Relaxed structures: P63mc BeO(11-20) on R-3m RbHoSe2(10-14)

2 cells of BeO(11-20) on 1 of RbHoSe2(10-14), with [0001] along [1-210]; the film is strained by −0.6% and −4.3% in the plane and +1.2% along its normal. The learned potential PET-MAD placed the film on the substrate, for up to three pairs of terminations. DFT then relaxed up to 6 Å on each side of the interface, with the rest of the substrate held and the rest of the film rigid, and the same atoms of each slab alone.

The interface (48 Be, 6 Ho, 48 O, 6 Rb and 12 Se atoms), relaxed in r2SCAN+rVV10:
120
Lattice="4.1762 0 0 0 9.2543 0 0 0 48" pbc="T T F"
Se 0.002 2.468 7.349
Rb 2.094 8.978 7.338
Ho 2.086 4.283 7.835
Se 0 6.285 7.798
Se 2.087 4.351 10.595
Rb 0.001 1.654 10.665
Ho 4.174 6.362 10.681
Se 2.087 8.289 10.89
Se 0 6.275 13.592
Rb 2.088 3.6 13.812
Ho 2.088 8.228 13.812
Se 0 0.926 14.033
Se 2.088 8.159 16.679
Ho 0 0.858 16.899
Rb 0 5.485 16.899
Se 2.088 2.811 17.119
Se 4.171 0.779 19.753
Ho 2.083 2.714 19.989
Rb 2.084 7.371 20.018
Se 4.171 4.694 20.175
Se 2.075 2.668 22.823
Rb 4.17 0.022 23.037
Ho 4.166 4.664 22.953
Se 2.102 6.481 23.338
O 0.255 5.524 25.709
Be 1.81 5.523 25.681
O 0.264 0.995 25.779
O 2.36 4.045 25.788
O 2.36 8.747 25.764
Be 1.765 0.89 25.943
Be 3.832 8.868 26.019
Be 3.823 4.18 26.052
O 2.332 6.365 27.033
Be 3.936 6.365 27.014
Be 1.856 7.899 27.038
O 2.337 1.751 27.132
Be 3.937 1.764 27.101
Be 1.85 3.3 27.087
O 0.251 7.914 27.096
O 0.253 3.285 27.162
O 0.243 5.62 28.445
Be 1.851 5.611 28.432
O 0.244 0.972 28.48
Be 1.849 0.967 28.494
O 2.337 4.059 28.482
Be 3.937 4.07 28.514
O 2.334 8.666 28.463
Be 3.937 8.672 28.495
O 2.335 1.738 29.836
Be 3.938 1.742 29.835
O 0.248 3.294 29.844
Be 1.852 3.293 29.831
O 2.332 6.361 29.816
Be 3.937 6.367 29.817
O 0.248 7.917 29.835
Be 1.853 7.908 29.825
O 0.246 0.981 31.191
Be 1.849 0.973 31.191
O 2.334 4.049 31.191
Be 3.938 4.057 31.191
O 0.246 5.608 31.191
Be 1.849 5.6 31.191
O 2.334 8.677 31.191
Be 3.938 8.685 31.191
O 2.334 1.736 32.552
Be 3.938 1.744 32.552
O 0.246 3.294 32.552
Be 1.849 3.286 32.552
O 2.334 6.363 32.552
Be 3.938 6.371 32.552
O 0.246 7.922 32.552
Be 1.849 7.913 32.552
O 0.246 0.981 33.913
Be 1.849 0.973 33.913
O 2.334 4.049 33.913
Be 3.938 4.057 33.913
O 0.246 5.608 33.913
Be 1.849 5.6 33.913
O 2.334 8.677 33.913
Be 3.938 8.685 33.913
O 2.334 1.736 35.274
Be 3.938 1.744 35.274
O 0.246 3.294 35.274
Be 1.849 3.286 35.274
O 2.334 6.363 35.274
Be 3.938 6.371 35.274
O 0.246 7.922 35.274
Be 1.849 7.913 35.274
O 0.246 0.981 36.635
Be 1.849 0.973 36.635
O 2.334 4.049 36.635
Be 3.938 4.057 36.635
O 0.246 5.608 36.635
Be 1.849 5.6 36.635
O 2.334 8.677 36.635
Be 3.938 8.685 36.635
O 2.333 1.731 37.991
Be 3.933 1.749 37.973
O 0.245 3.299 37.991
Be 1.845 3.281 37.973
O 2.333 6.358 37.991
Be 3.933 6.377 37.973
O 0.245 7.926 37.991
Be 1.845 7.908 37.973
O 0.249 0.988 39.351
Be 1.85 0.956 39.387
O 2.336 4.042 39.351
Be 3.938 4.075 39.386
O 0.249 5.615 39.351
Be 1.85 5.583 39.387
O 2.336 8.669 39.351
Be 3.938 8.702 39.386
Be 3.839 1.902 40.507
Be 1.752 3.13 40.508
Be 3.839 6.53 40.507
Be 1.752 7.757 40.508
O 2.353 1.734 40.696
O 0.264 3.298 40.697
O 2.353 6.362 40.696
O 0.264 7.926 40.697

The strained slab of P63mc BeO(11-20) alone (48 Be and 48 O atoms), relaxed in r2SCAN+rVV10:
96
Lattice="4.1762 0 0 0 9.2543 0 0 0 28" pbc="T T F"
O 0.261 0.974 6.524
O 2.349 4.047 6.524
O 0.261 5.602 6.525
O 2.349 8.674 6.524
Be 1.748 0.815 6.704
Be 3.837 4.206 6.704
Be 1.748 5.442 6.704
Be 3.837 8.833 6.704
Be 3.936 1.754 7.828
Be 1.848 3.267 7.828
Be 3.936 6.381 7.828
Be 1.848 7.894 7.828
O 2.331 1.724 7.869
O 0.243 3.297 7.869
O 2.331 6.351 7.869
O 0.243 7.924 7.869
O 0.24 0.982 9.235
O 2.329 4.039 9.235
O 0.241 5.609 9.235
O 2.329 8.666 9.235
Be 1.844 0.965 9.251
Be 3.933 4.056 9.251
Be 1.845 5.592 9.251
Be 3.933 8.683 9.251
O 2.33 1.731 10.598
Be 3.934 1.739 10.593
O 0.242 3.289 10.598
Be 1.846 3.281 10.593
O 2.33 6.358 10.598
Be 3.934 6.366 10.593
O 0.242 7.916 10.598
Be 1.846 7.909 10.593
O 0.242 0.976 11.955
Be 1.845 0.967 11.955
O 2.33 4.044 11.955
Be 3.933 4.052 11.955
O 0.242 5.603 11.955
Be 1.845 5.595 11.955
O 2.33 8.671 11.955
Be 3.933 8.679 11.955
O 2.33 1.73 13.316
Be 3.933 1.739 13.316
O 0.242 3.289 13.316
Be 1.845 3.281 13.316
O 2.33 6.358 13.316
Be 3.933 6.366 13.316
O 0.242 7.916 13.316
Be 1.845 7.908 13.316
O 0.242 0.976 14.677
Be 1.845 0.967 14.677
O 2.33 4.044 14.677
Be 3.933 4.052 14.677
O 0.242 5.603 14.677
Be 1.845 5.595 14.677
O 2.33 8.671 14.677
Be 3.933 8.679 14.677
O 2.33 1.73 16.038
Be 3.933 1.739 16.038
O 0.242 3.289 16.038
Be 1.845 3.281 16.038
O 2.33 6.358 16.038
Be 3.933 6.366 16.038
O 0.242 7.916 16.038
Be 1.845 7.908 16.038
O 0.242 0.976 17.399
Be 1.845 0.967 17.399
O 2.33 4.044 17.399
Be 3.933 4.052 17.399
O 0.242 5.603 17.399
Be 1.845 5.595 17.399
O 2.33 8.671 17.399
Be 3.933 8.679 17.399
Be 3.929 1.744 18.738
Be 1.841 3.276 18.737
Be 3.929 6.371 18.738
Be 1.841 7.903 18.737
O 2.329 1.726 18.755
O 0.241 3.293 18.755
O 2.329 6.353 18.755
O 0.241 7.921 18.755
O 0.244 0.983 20.115
O 2.332 4.037 20.115
O 0.244 5.61 20.115
O 2.332 8.664 20.115
Be 1.846 0.95 20.151
Be 3.933 4.07 20.151
Be 1.846 5.578 20.151
Be 3.933 8.697 20.151
Be 3.835 1.897 21.271
Be 1.747 3.124 21.273
Be 3.835 6.524 21.271
Be 1.747 7.751 21.273
O 2.348 1.729 21.46
O 0.26 3.293 21.462
O 2.348 6.356 21.46
O 0.26 7.92 21.462
